Relaxed crystal structures

KHSO5·H2O (C2/c), relaxed in r2SCAN+rVV10:
{"group": "C2/c", "cell": {"a": 18.001, "b": 7.646, "c": 7.314, "beta": 90.65}, "sites": [["K", "8f", 0.1802, 0.1194, 0.3776], ["H", "8f", 0.0381, 0.1805, 0.0525], ["H", "8f", 0.047, 0.3782, 0.3762], ["H", "8f", 0.0488, 0.3127, 0.5741], ["S", "8f", 0.1516, 0.3595, 0.8568], ["O", "8f", 0.0409, 0.2718, 0.4485], ["O", "8f", 0.0787, 0.4119, 0.7873], ["O", "8f", 0.0887, 0.1234, 0.0424], ["O", "8f", 0.1369, 0.275, 0.0597], ["O", "8f", 0.1856, 0.2237, 0.7478], ["O", "8f", 0.2002, 0.4983, 0.4101]]}

KHSO4 (P212121), relaxed in r2SCAN+rVV10:
{"group": "P2_12_12_1", "cell": {"a": 7.337, "b": 7.137, "c": 6.952}, "sites": [["K", "4a", 0.0596, 0.1763, 0.6299], ["S", "4a", 0.0518, 0.1868, 0.1222], ["O", "4a", 0.176, 0.2672, 0.2671], ["O", "4a", 0.8739, 0.1313, 0.2409], ["O", "4a", 0.1157, 0.0138, 0.0355], ["O", "4a", 0.9956, 0.3277, -0.0154], ["H", "4a", 0.1432, 0.4916, 0.2656]]}

KSi2O4(OH) (P212121), relaxed in r2SCAN+rVV10:
{"group": "P2_12_12_1", "cell": {"a": 8.08, "b": 12.461, "c": 4.685}, "sites": [["K", "4a", 0.5021, 0.2123, 0.4631], ["Si", "4a", 0.1868, 0.0627, 0.9879], ["Si", "4a", 0.8098, 0.0647, 0.9787], ["O", "4a", -0.0015, 0.0681, 0.1088], ["O", "4a", 0.1958, 0.9636, 0.7619], ["O", "4a", 0.8075, 0.9652, 0.7515], ["O", "4a", 0.2454, 0.1724, 0.8405], ["O", "4a", 0.7556, 0.1753, 0.8389], ["H", "4a", 0.2506, 0.2431, 0.9876]]}

K2(H2SO4)(HSO4)2 (Fdd2), relaxed in r2SCAN+rVV10:
{"group": "Fdd2", "cell": {"a": 26.696, "b": 12.637, "c": 6.734}, "sites": [["K", "16b", 0.0593, 0.7302, 0.75], ["S", "8a", 0, 0, -0.0497], ["S", "16b", 0.0815, 0.7841, 0.2508], ["O", "16b", 0.0441, 0.0296, 0.0917], ["O", "16b", 0.9867, 0.0939, 0.8456], ["O", "16b", 0.1257, 0.7614, 0.4006], ["O", "16b", 0.0735, 0.6839, 0.1486], ["O", "16b", 0.0999, 0.8664, 0.113], ["O", "16b", 0.0386, 0.8187, 0.3651], ["H", "16b", 0.0664, 0.9643, 0.1115], ["H", "16b", 0.1467, 0.8276, 0.4122]]}

KHSO4 (P21/c), relaxed in r2SCAN+rVV10:
{"group": "P2_1/n", "cell": {"a": 7.392, "b": 8.981, "c": 5.549, "beta": 81.93}, "sites": [["K", "4e", 0.1609, 0.1679, 0.2433], ["S", "4e", 0.6953, 0.0685, 0.2582], ["O", "4e", 0.6352, 0.8992, 0.2453], ["O", "4e", 0.5257, 0.1558, 0.3166], ["O", "4e", 0.8082, 0.0784, 0.4526], ["O", "4e", 0.7896, 0.0985, 0.0167], ["H", "4e", 0.576, 0.8701, 0.4138]]}

KHSeO4 (P21/c), relaxed in r2SCAN+rVV10:
{"group": "P2_1/n", "cell": {"a": 7.679, "b": 9.022, "c": 5.859, "beta": 80.85}, "sites": [["K", "4e", 0.1652, 0.174, 0.2574], ["Se", "4e", 0.6966, 0.062, 0.2555], ["O", "4e", 0.6268, 0.8775, 0.2562], ["O", "4e", 0.517, 0.1628, 0.3194], ["O", "4e", 0.82, 0.0739, 0.4554], ["O", "4e", 0.7932, 0.0869, 0.9929], ["H", "4e", 0.5722, 0.8558, 0.423]]}

K2H2S3O11 (C2), relaxed in r2SCAN+rVV10:
{"group": "C2", "cell": {"a": 7.365, "b": 7.263, "c": 11.465, "beta": 113.82}, "sites": [["K", "4c", 0.4852, 0.982, 0.1612], ["S", "4c", -0.0054, -0.0252, 0.1245], ["S", "2b", 0, 0.5314, 0.5], ["O", "2a", 0, 0.0871, 0], ["O", "4c", 0.0652, 0.1197, 0.2197], ["O", "4c", 0.1282, 0.8208, 0.1455], ["O", "4c", 0.7889, 0.9244, 0.0885], ["O", "4c", 0.4857, -0.0689, 0.3892], ["O", "4c", 0.3232, 0.1688, 0.4614], ["H", "4c", 0.2229, 0.1409, 0.3744]]}

K2S2O7 (C2/c), relaxed in r2SCAN+rVV10:
{"group": "C2/c", "cell": {"a": 12.147, "b": 7.214, "c": 7.228, "beta": 94.26}, "sites": [["K", "8f", 0.1464, 0.1463, 0.3585], ["S", "8f", 0.1038, 0.3207, 0.8633], ["O", "4e", 0, 0.429, 0.75], ["O", "8f", 0.0569, 0.21, 0.0056], ["O", "8f", 0.1543, 0.2073, 0.7266], ["O", "8f", 0.1703, 0.476, 0.9302]]}

KHSO4 (P212121), relaxed in r2SCAN+rVV10:
{"group": "P2_12_12_1", "cell": {"a": 9.109, "b": 5.514, "c": 7.292}, "sites": [["K", "4a", 0.1661, 0.2663, 0.386], ["S", "4a", 0.0643, 0.262, 0.9383], ["O", "4a", 0.8978, 0.2942, 0.8789], ["O", "4a", 0.1481, 0.2162, 0.7687], ["O", "4a", 0.1057, 0.4873, 0.0272], ["O", "4a", 0.0639, 0.0521, 0.0582], ["H", "4a", 0.8864, 0.457, 0.8165]]}

(H3O)K3(HSO4)4 (P1), relaxed in r2SCAN+rVV10:
{"group": "P1", "cell": {"a": 7.434, "b": 9.05, "c": 5.471, "alpha": 90.11, "beta": 82.98, "gamma": 90.88}, "sites": [["K", "1a", 0.339, 0.668, 0.257], ["K", "1a", 0.8331, 0.834, 0.7167], ["K", "1a", 0.6506, 0.3352, 0.7025], ["S", "1a", 0.7023, 0.0818, 0.2027], ["S", "1a", 0.7923, 0.5791, 0.2058], ["S", "1a", 0.308, 0.9436, 0.7188], ["S", "1a", 0.1958, 0.4356, 0.7631], ["O", "1a", 0.6431, 0.9127, 0.2126], ["O", "1a", 0.8511, 0.4122, 0.2189], ["O", "1a", 0.3493, 0.1147, 0.699], ["O", "1a", 0.172, 0.6096, 0.7665], ["O", "1a", 0.5384, 0.168, 0.2618], ["O", "1a", 0.9612, 0.6686, 0.1618], ["O", "1a", 0.4805, 0.8675, 0.6513], ["O", "1a", 0.0139, 0.3697, 0.7723], ["O", "1a", 0.8264, 0.1, 0.3918], ["O", "1a", 0.6844, 0.5904, 0.002], ["O", "1a", 0.1776, 0.9067, 0.5514], ["O", "1a", 0.2773, 0.4003, 0.9878], ["O", "1a", 0.7897, 0.1022, -0.0459], ["O", "1a", 0.6939, 0.6062, 0.4462], ["O", "1a", 0.2418, 0.9246, 0.9796], ["O", "1a", 0.3131, 0.4109, 0.5373], ["O", "1a", 0.1591, 0.1618, 0.235], ["H", "1a", 0.5773, 0.8917, 0.3817], ["H", "1a", 0.9132, 0.3833, 0.0523], ["H", "1a", 0.3911, 0.1416, 0.5244], ["H", "1a", 0.0855, 0.6369, 0.9167], ["H", "1a", 0.025, 0.1511, 0.2966], ["H", "1a", 0.1967, 0.0718, 0.1332], ["H", "1a", 0.1981, 0.2558, 0.1433]]}

KB(OH)4 (I41/a), relaxed in r2SCAN+rVV10:
{"group": "I4_1/a", "origin": 2, "cell": {"a": 5.416, "c": 12.336}, "sites": [["K", "4b", 0, 0.25, 0.625], ["B", "4a", 0, 0.25, 0.125], ["O", "16f", 0.0787, 0.0375, 0.1913], ["H", "16f", 0.2283, 0.0768, 0.2308]]}

KHSO4 (P21/m), relaxed in r2SCAN+rVV10:
{"group": "P2_1/m", "cell": {"a": 4.628, "b": 5.555, "c": 7.288, "beta": 95.27}, "sites": [["K", "2e", 0.2466, 0.25, 0.1763], ["H", "2e", 0.9132, 0.25, 0.5585], ["S", "2e", 0.3147, 0.25, 0.7227], ["O", "2e", 0.1193, 0.25, 0.5327], ["O", "2e", 0.6081, 0.25, 0.6654], ["O", "4f", 0.2473, 0.0318, 0.8214]]}

(H3O)K3(HSO4)4 (P1), relaxed in r2SCAN+rVV10:
{"group": "P1", "cell": {"a": 9.259, "b": 5.552, "c": 7.314, "alpha": 90.18, "beta": 94.8, "gamma": 89.95}, "sites": [["K", "1a", 0.623, 0.25, 0.176], ["K", "1a", 0.3794, 0.73, 0.8264], ["K", "1a", 0.8779, 0.7357, 0.8169], ["S", "1a", 0.159, 0.2267, 0.7289], ["S", "1a", 0.6579, 0.2378, 0.7224], ["S", "1a", 0.3437, 0.7468, 0.2901], ["S", "1a", 0.8453, 0.7592, 0.2694], ["O", "1a", 0.0648, 0.2636, 0.5437], ["O", "1a", 0.5591, 0.2418, 0.5349], ["O", "1a", 0.4504, 0.7515, 0.4702], ["O", "1a", 0.9402, 0.744, 0.4577], ["O", "1a", 0.3072, 0.2544, 0.6803], ["O", "1a", 0.8038, 0.2343, 0.6614], ["O", "1a", 0.2032, 0.7342, 0.3617], ["O", "1a", 0.6985, 0.7867, 0.3246], ["O", "1a", 0.1284, -0.0098, 0.8006], ["O", "1a", 0.1191, 0.4212, 0.8538], ["O", "1a", 0.6235, 0.02, 0.8207], ["O", "1a", 0.6269, 0.4564, 0.8227], ["O", "1a", 0.3638, 0.976, 0.1929], ["O", "1a", 0.3833, 0.5426, 0.1805], ["O", "1a", 0.891, 0.9749, 0.1736], ["O", "1a", 0.8666, 0.5402, 0.1667], ["O", "1a", 0.1291, 0.2347, 0.1762], ["H", "1a", 0.4563, 0.2409, 0.5625], ["H", "1a", 0.9612, 0.251, 0.5664], ["H", "1a", 0.0437, 0.724, 0.4333], ["H", "1a", 0.5516, 0.7579, 0.4361], ["H", "1a", 0.2213, 0.1361, 0.1877], ["H", "1a", 0.0424, 0.1299, 0.1857], ["H", "1a", 0.1214, 0.3181, 0.0527]]}

(H3O)K3(HSO4)4 (P1), relaxed in r2SCAN+rVV10:
{"group": "P1", "cell": {"a": 9.124, "b": 5.445, "c": 7.35, "alpha": 90.2, "beta": 90.53, "gamma": 90.27}, "sites": [["K", "1a", 0.334, 0.734, 0.886], ["K", "1a", 0.8349, 0.7902, 0.1207], ["K", "1a", 0.6593, 0.2348, 0.6154], ["S", "1a", 0.0697, 0.2768, 0.9556], ["S", "1a", 0.4347, 0.7281, 0.4301], ["S", "1a", 0.9312, 0.7526, 0.5744], ["S", "1a", 0.5647, 0.2387, 0.0573], ["O", "1a", 0.9023, 0.2716, 0.894], ["O", "1a", 0.6013, 0.6858, 0.3809], ["O", "1a", 0.0962, 0.7957, 0.6303], ["O", "1a", 0.3987, 0.2241, 0.1161], ["O", "1a", 0.1562, 0.2193, 0.7944], ["O", "1a", 0.3575, 0.7954, 0.2624], ["O", "1a", 0.8499, 0.6935, 0.7408], ["O", "1a", 0.6513, 0.2712, 0.2267], ["O", "1a", 0.0972, 0.5199, 0.0291], ["O", "1a", 0.384, 0.492, 0.503], ["O", "1a", 0.8798, 0.9729, 0.486], ["O", "1a", 0.5984, 0.0094, 0.9658], ["O", "1a", 0.0779, 0.0813, 0.0922], ["O", "1a", 0.4391, 0.9223, 0.5645], ["O", "1a", 0.9355, 0.5389, 0.4525], ["O", "1a", 0.5719, 0.4538, 0.9418], ["O", "1a", 0.1533, 0.2545, 0.4078], ["H", "1a", 0.8828, 0.4321, 0.8299], ["H", "1a", 0.6134, 0.5241, 0.3134], ["H", "1a", 0.1115, 0.9682, 0.6756], ["H", "1a", 0.3829, 0.066, 0.1845], ["H", "1a", 0.2486, 0.3472, 0.4285], ["H", "1a", 0.0681, 0.3683, 0.4339], ["H", "1a", 0.1376, 0.1874, 0.2811]]}
